Relaxed crystal structures

Mn2AlC (P63/mmc), relaxed in PBEsol:
{"group": "P6_3/mmc", "cell": {"a": 2.825, "c": 12.265}, "sites": [["Mn", "4f", "1/3", "2/3", 0.0849], ["Al", "2d", "1/3", "2/3", 0.75], ["C", "2a", 0, 0, 0]]}

Mn20Al3C6 (C2), relaxed in r2SCAN:
{"group": "C2", "cell": {"a": 13.084, "b": 7.694, "c": 7.599, "beta": 123.83}, "sites": [["Mn", "2a", 0, 0, 0], ["Mn", "2a", 0, 0.323, 0], ["Mn", "4c", 0.0012, 0.6713, 0.6598], ["Mn", "4c", 0.112, 0.1729, 0.8387], ["Mn", "4c", 0.112, 0.9424, 0.6137], ["Mn", "4c", 0.1166, 0.4025, 0.6119], ["Mn", "4c", 0.118, 0.1703, 0.3826], ["Mn", "4c", 0.1673, 0.8325, 0.3444], ["Mn", "4c", 0.1719, 0.4974, 0.3373], ["Mn", "4c", 0.1721, 0.8439, 0.0074], ["Mn", "4c", 0.1732, 0.5049, 0.9949], ["Al", "2a", 0, 0.6597, 0], ["Al", "4c", 0.2473, 0.6821, 0.763], ["C", "4c", 0.0018, 0.3862, 0.2859], ["C", "4c", 0.0041, 0.957, 0.2818], ["C", "4c", 0.2165, 0.1641, 0.7115]]}

Mn3AlC2 (P63/mmc), relaxed in r2SCAN:
{"group": "P6_3/mmc", "cell": {"a": 2.909, "c": 17.197}, "sites": [["Mn", "2a", 0, 0, 0], ["Mn", "4f", "1/3", "2/3", 0.1267], ["Al", "2b", 0, 0, 0.25], ["C", "4f", "1/3", "2/3", 0.5719]]}

Cr4AlC3 (P63/mmc), relaxed in r2SCAN:
{"group": "P6_3/mmc", "cell": {"a": 2.933, "c": 22.019}, "sites": [["Cr", "4f", "1/3", "2/3", 0.0536], ["Cr", "4e", 0, 0, 0.1529], ["Al", "2c", "1/3", "2/3", 0.25], ["C", "2a", 0, 0, 0], ["C", "4f", "2/3", "1/3", 0.1089]]}

Cr5AlC4 (P63/mmc), relaxed in r2SCAN:
{"group": "P6_3/mmc", "cell": {"a": 2.933, "c": 26.738}, "sites": [["Cr", "2a", 0, 0, 0], ["Cr", "4f", "1/3", "2/3", 0.0885], ["Cr", "4f", "2/3", "1/3", 0.1699], ["Al", "2c", "1/3", "2/3", 0.25], ["C", "4f", "2/3", "1/3", 0.0446], ["C", "4e", 0, 0, 0.1341]]}

Cr5AlC4 (P63/mmc), relaxed in PBEsol:
{"group": "P6_3/mmc", "cell": {"a": 2.864, "c": 26.456}, "sites": [["Cr", "2a", 0, 0, 0], ["Cr", "4f", "1/3", "2/3", 0.0889], ["Cr", "4f", "2/3", "1/3", 0.1695], ["Al", "2c", "1/3", "2/3", 0.25], ["C", "4f", "2/3", "1/3", 0.0444], ["C", "4e", 0, 0, 0.1337]]}
